Relaxed point defects in Sc12V8C19 (P2/m)

Each is one defect in a periodic cell, named by the atoms that it adds and removes. Nearby atoms may have rearranged, and its site needn't be the most stable one. Unless it was free, the lattice is the bulk crystal's, which may come from another functional.

One interstitial H atom (C38HSc24V16), relaxed in r2SCAN with the lattice free:
79
Lattice="-3.7839 0 -11.8849 -9.4555 -6.5591 -11.886 -18.911 0 -23.7719" pbc="T T T"
V -29.309 -4.926 -43.87
C -26.476 -3.287 -40.118
Sc -24.574 -3.29 -36.935
C -25.516 -4.967 -35.661
Sc -23.666 -1.706 -34.35
Sc -23.676 -4.852 -34.332
C -21.743 -4.924 -32.791
C -24.582 -3.285 -32.789
C -21.741 -1.651 -32.784
V -19.856 -4.926 -31.985
V -22.681 -3.287 -31.983
V -19.854 -1.65 -31.984
C -21.745 -4.932 -31.201
C -21.743 -1.644 -31.197
Sc -23.634 -4.929 -29.719
Sc -20.798 -3.288 -29.719
Sc -20.798 -0.008 -29.719
C -19.851 -4.932 -28.237
C -17.02 -3.288 -28.232
C -19.853 -1.644 -28.24
C -17.019 -0.008 -28.231
V -21.74 -4.926 -27.452
V -18.915 -3.287 -27.455
V -18.911 -0.008 -27.412
C -19.855 -1.651 -26.653
C -17.019 -0.008 -26.65
C -19.853 -4.924 -26.647
C -17.014 -3.285 -26.648
Sc -17.92 -4.852 -25.105
Sc -17.929 -1.706 -25.087
Sc -15.222 -0.008 -25.105
Sc -15.118 -3.285 -25.049
C -16.08 -4.967 -23.776
C -18.906 -3.298 -23.776
C -16.061 -1.609 -23.776
Sc -14.211 -4.87 -22.464
Sc -17.022 -3.29 -22.502
Sc -16.934 -0.008 -22.463
Sc -14.22 -1.724 -22.446
C -12.285 -4.925 -20.898
C -15.127 -3.291 -20.903
C -12.287 -1.651 -20.905
C -15.126 -0.008 -20.904
V -13.226 -3.288 -20.097
V -10.401 -1.65 -20.099
V -13.232 -0.008 -20.138
C -12.288 -4.932 -19.311
C -15.12 -3.287 -19.319
C -12.289 -1.644 -19.315
C -15.121 -0.008 -19.318
Sc -14.178 -4.929 -17.833
Sc -11.342 -3.288 -17.833
Sc -14.179 -1.646 -17.833
Sc -11.342 -0.008 -17.833
C -10.397 -4.932 -16.354
C -10.396 -1.644 -16.351
C -7.564 -0.008 -16.347
V -12.286 -4.926 -15.567
V -9.459 -3.288 -15.569
V -12.284 -1.65 -15.566
V -9.453 -0.008 -15.527
C -10.4 -4.925 -14.767
C -7.558 -3.291 -14.762
C -10.398 -1.651 -14.761
C -7.559 -0.008 -14.761
Sc -8.474 -4.87 -13.201
Sc -8.465 -1.724 -13.219
Sc -5.751 -0.008 -13.202
C -9.45 -3.278 -11.89
C -6.624 -1.609 -11.89
H -9.45 -0.008 -11.89
Sc -7.567 -3.285 -10.616
Sc -7.463 -0.008 -10.56
C -5.666 -0.008 -9.015
V -3.774 -0.008 -8.253
C -5.665 -3.288 -7.433
C -5.666 -0.008 -7.434
Sc -4.722 -1.646 -5.947
V -2.831 -1.65 -3.682
